Relaxed surfaces of TaNa3Sr2O6 (Fddd)

Miller indices refer to the conventional cell with roughly a = 6.8 Å, b = 9.7 Å, c = 20.2 Å. A slab's termination, or an adsorbate's site, needn't be the most stable one. Unless it was free, the lattice is the bulk crystal's, which may come from another functional.

A (010) slab (18 Na, 36 O, 12 Sr and 6 Ta atoms), relaxed in r2SCAN:
72
Lattice="6.5335 0 0 -3.2668 9.9548 0 0 0 29.077" pbc="T T F"
O 2.131 6.13 7.943
Na -2.45 7.466 7.896
O -0.498 8.802 7.943
Sr 0.826 0.83 7.997
O -0.817 2.489 7.968
Sr 4.074 4.147 7.997
Na 4.099 0.797 8.26
Na 0.801 4.18 8.26
O -0.64 6.066 8.358
O 2.274 8.866 8.358
Ta 0.817 7.466 8.458
O 2.45 2.489 8.633
Na -0.817 2.489 10.33
O 0.817 7.466 10.354
O 1.034 1.036 10.506
O 3.866 3.942 10.506
Ta 2.45 2.489 10.643
Sr -0.91 5.679 10.744
Sr 2.544 9.253 10.744
O 3.896 1.058 10.765
O 1.004 3.92 10.765
Na 2.466 5.786 10.809
Na -0.833 9.146 10.809
O -2.45 7.466 11.276
O 2.45 2.489 12.665
Na 0.817 7.466 13.124
Sr 4.074 0.823 13.244
Sr 0.826 4.154 13.244
O -1.003 6.026 13.213
O 2.637 8.907 13.213
Na 0.822 0.846 13.34
Na 4.078 4.131 13.34
O 2.631 6.03 13.329
Ta -2.45 7.466 13.273
O -0.997 8.902 13.329
O -0.817 2.489 13.806
O -2.45 7.466 15.271
O 4.264 1.053 15.748
O 0.636 3.925 15.748
Na -0.811 5.824 15.737
Na 2.445 9.109 15.737
Ta -0.817 2.489 15.804
Sr 2.441 5.801 15.833
Sr -0.807 9.132 15.833
O 0.63 1.048 15.864
O 4.27 3.929 15.864
Na 2.45 2.489 15.953
O 0.817 7.466 16.412
O -0.817 2.489 17.801
Sr 0.723 0.702 18.333
Na 4.1 0.809 18.268
Na 0.8 4.169 18.268
Sr 4.177 4.276 18.333
O 2.263 6.035 18.312
O -0.63 8.897 18.312
Ta 0.817 7.466 18.434
O -0.6 6.013 18.571
O 2.233 8.919 18.571
O 2.45 2.489 18.723
Na -2.45 7.466 18.747
O 0.817 7.466 20.444
Ta 2.45 2.489 20.619
O 0.993 1.089 20.719
O 3.907 3.889 20.719
Na 2.466 5.774 20.817
Na -0.832 9.158 20.817
O 3.765 1.153 21.134
O 1.135 3.825 21.134
Sr -0.807 5.808 21.08
O -2.45 7.466 21.109
Sr 2.441 9.125 21.08
Na -0.817 2.489 21.181
